Relaxed point defects in Sr4As2Te (I-42d)

Each is one defect in a periodic cell, named by the atoms that it adds and removes. Nearby atoms may have rearranged, and its site needn't be the most stable one. Unless it was free, the lattice is the bulk crystal's, which may come from another functional.

One Te vacancy (As20Sr40Te9), relaxed in r2SCAN+rVV10:
69
Lattice="9.6083 0 -9.527 0 -9.6083 -9.527 4.8042 -4.8042 -33.3444" pbc="T T T"
As 11.985 -10.854 -44.063
Sr 13.757 -7.768 -43.462
As 8.303 -12.027 -41.678
As 10.92 -7.189 -41.682
Sr 11.3 -10.297 -41.127
Sr 5.506 -12.732 -39.81
Sr 8.919 -12.735 -38.737
Sr 10.303 -6.48 -38.741
Te 9.604 -9.606 -38.114
Sr 6.481 -8.915 -37.475
As 6.062 -12.001 -36.888
Sr 12.724 -4.099 -36.338
Te 9.597 -4.797 -35.73
Sr 8.905 -11.292 -35.088
Sr 10.295 -7.919 -35.09
As 7.189 -8.304 -34.532
Sr 5.461 -11.242 -33.964
Sr 7.774 -5.461 -32.749
Sr 11.239 -4.137 -32.704
As 10.853 -7.22 -32.151
As 8.349 -12.005 -32.146
Sr 11.293 -10.314 -31.588
Sr 7.946 -8.891 -31.595
Te 4.81 -9.596 -30.955
Sr 4.106 -6.477 -30.287
As 7.195 -6.05 -29.774
As 12.007 -3.543 -29.778
Sr 10.297 -6.486 -29.22
Te 9.627 -9.624 -28.584
Sr 6.493 -8.928 -27.961
Sr 3.122 -10.296 -27.947
As 3.54 -7.202 -27.371
Sr 6.476 -5.503 -26.816
Te 9.608 -4.806 -26.2
Sr 10.31 -7.932 -25.583
As 2.396 -10.867 -25.009
As 7.203 -8.349 -25.029
Sr 4.107 -7.926 -24.437
Te 4.789 -4.787 -23.804
Sr 7.925 -5.488 -23.188
Sr 7.933 -8.905 -22.111
Te 4.815 -9.614 -21.441
Sr 4.118 -6.489 -20.799
Sr 5.501 -3.116 -20.806
As 7.227 -6.106 -20.246
Sr 8.949 -3.169 -19.69
Sr 6.643 -8.95 -18.462
Sr 3.179 -10.277 -18.43
As 3.565 -7.196 -17.863
As 6.066 -2.417 -17.866
Sr 6.476 -5.524 -17.306
Sr 3.127 -4.105 -17.306
Te 9.603 -4.814 -16.665
Sr 8.913 -1.685 -16.058
As 7.223 -8.362 -15.486
Sr 4.126 -7.931 -14.93
Sr 5.491 -1.68 -14.926
Te 4.806 -4.806 -14.294
Sr 1.681 -4.121 -13.656
Sr 7.929 -5.483 -13.649
As 1.243 -7.219 -13.098
As 8.367 -2.385 -13.095
Sr 4.08 -6.473 -11.277
Sr 5.53 -3.137 -11.276
As 2.426 -3.562 -10.722
Sr 0.658 -6.639 -10.12
Sr 3.111 -4.113 -7.784
As 2.411 -1.263 -5.98
Sr 1.68 -0.699 -3.059
